Relaxed crystal structures

TiIr2O6 (C2/m), relaxed in r2SCAN:
{"group": "C2/m", "cell": {"a": 4.833, "b": 8.851, "c": 4.404, "beta": 90.83}, "sites": [["Ti", "2a", 0, 0, 0], ["Ir", "4h", 0, 0.3295, 0.5], ["O", "4i", 0.338, 0, 0.2646], ["O", "8j", 0.1664, 0.1616, 0.7573]]}

TiIr2O6 (P42/mnm), relaxed in r2SCAN:
{"group": "P4_2/mnm", "cell": {"a": 4.558, "c": 9.194}, "sites": [["Ti", "2a", 0, 0, 0], ["Ir", "4e", 0, 0, 0.3311], ["O", "4f", 0.3062, 0.3062, 0], ["O", "8j", 0.303, 0.303, 0.3378]]}

TiIr2O6 (Pmn21), relaxed in r2SCAN:
{"group": "Pmn2_1", "cell": {"a": 3.102, "b": 13.586, "c": 4.52}, "sites": [["Ti", "2a", 0, 0.9174, 0], ["Ir", "2a", 0, 0.2518, 0.0016], ["Ir", "2a", 0, 0.5833, 0.005], ["O", "2a", 0, 0.0207, 0.3054], ["O", "2a", 0, 0.3527, 0.3117], ["O", "2a", 0, 0.6842, 0.31], ["O", "2a", 0, 0.8135, 0.6981], ["O", "2a", 0, 0.1479, 0.696], ["O", "2a", 0, 0.4814, 0.6978]]}

TiIr2O6 (Pbcn), relaxed in r2SCAN:
{"group": "Pbcn", "cell": {"a": 13.145, "b": 5.574, "c": 5.159}, "sites": [["Ti", "4c", 0, 0.1429, 0.25], ["Ir", "8d", 0.3319, 0.144, 0.2527], ["O", "8d", 0.0897, 0.3804, 0.4168], ["O", "8d", 0.4234, 0.3831, 0.4256], ["O", "8d", 0.7545, 0.3848, 0.4146]]}

TiIr2O6 (P21/c), relaxed in r2SCAN:
{"group": "P2_1/c", "cell": {"a": 7.655, "b": 4.556, "c": 5.47, "beta": 92.64}, "sites": [["Ti", "2a", 0, 0, 0], ["Ir", "4e", 0.3332, 0.0013, 0.3224], ["O", "4e", 0.0983, 0.3001, 0.787], ["O", "4e", 0.4344, 0.309, 0.1237], ["O", "4e", 0.7712, 0.3044, 0.4788]]}

TiIr2O6 (P-421m), relaxed in r2SCAN:
{"group": "P-42_1m", "cell": {"a": 4.542, "c": 9.241}, "sites": [["Ti", "2c", 0, 0.5, 0.0768], ["Ir", "2c", 0, 0.5, 0.4126], ["Ir", "2c", 0, 0.5, 0.7509], ["O", "4e", 0.302, 0.802, 0.0803], ["O", "4e", 0.3066, 0.8066, 0.4165], ["O", "4e", 0.3047, 0.8047, 0.7561]]}

TiIr2O6 (P21/c), relaxed in r2SCAN:
{"group": "P2_1/c", "cell": {"a": 30.6, "b": 4.538, "c": 5.472, "beta": 91.95}, "sites": [["Ti", "4e", 0.041, -0.0039, 0.1539], ["Ti", "4e", 0.122, 0.0037, 0.4634], ["Ir", "4e", 0.2058, 0.0003, 0.7735], ["Ir", "4e", 0.2897, -0.0002, 0.1226], ["Ir", "4e", 0.3739, 0.0002, 0.4732], ["Ir", "4e", 0.458, -0.0001, 0.8243], ["O", "4e", 0.0659, 0.3007, 0.939], ["O", "4e", 0.0156, 0.6991, 0.3663], ["O", "4e", 0.1472, 0.2974, 0.2444], ["O", "4e", 0.0973, 0.698, 0.6729], ["O", "4e", 0.2315, 0.3085, 0.5717], ["O", "4e", 0.1795, 0.6967, 0.9748], ["O", "4e", 0.3155, 0.3095, 0.9227], ["O", "4e", 0.2642, 0.6908, 0.3221], ["O", "4e", 0.3996, 0.3103, 0.2742], ["O", "4e", 0.3481, 0.6899, 0.6725], ["O", "4e", 0.4837, 0.3102, 0.6253], ["O", "4e", 0.4322, 0.6898, 0.0235]]}

TiIr2O6 (Cmmm), relaxed in r2SCAN:
{"group": "Cmmm", "cell": {"a": 6.37, "b": 19.289, "c": 3.101}, "sites": [["Ti", "2a", 0, 0, 0], ["Ti", "2c", 0.5, 0, 0.5], ["Ir", "4i", 0, 0.3332, 0], ["Ir", "4j", 0, 0.1673, 0.5], ["O", "4i", 0, 0.102, 0], ["O", "4i", 0, 0.2311, 0], ["O", "4i", 0, 0.4361, 0], ["O", "4h", 0.1932, 0, 0.5], ["O", "8q", 0.1942, 0.3332, 0.5]]}

TiIr2O6 (Pnnm), relaxed in r2SCAN:
{"group": "Pnnm", "cell": {"a": 13.629, "b": 4.519, "c": 3.102}, "sites": [["Ti", "2a", 0, 0, 0], ["Ir", "4g", 0.3319, 0.0018, 0], ["O", "4g", 0.103, 0.3058, 0], ["O", "4g", 0.4363, 0.3073, 0], ["O", "4g", 0.7687, 0.3053, 0]]}
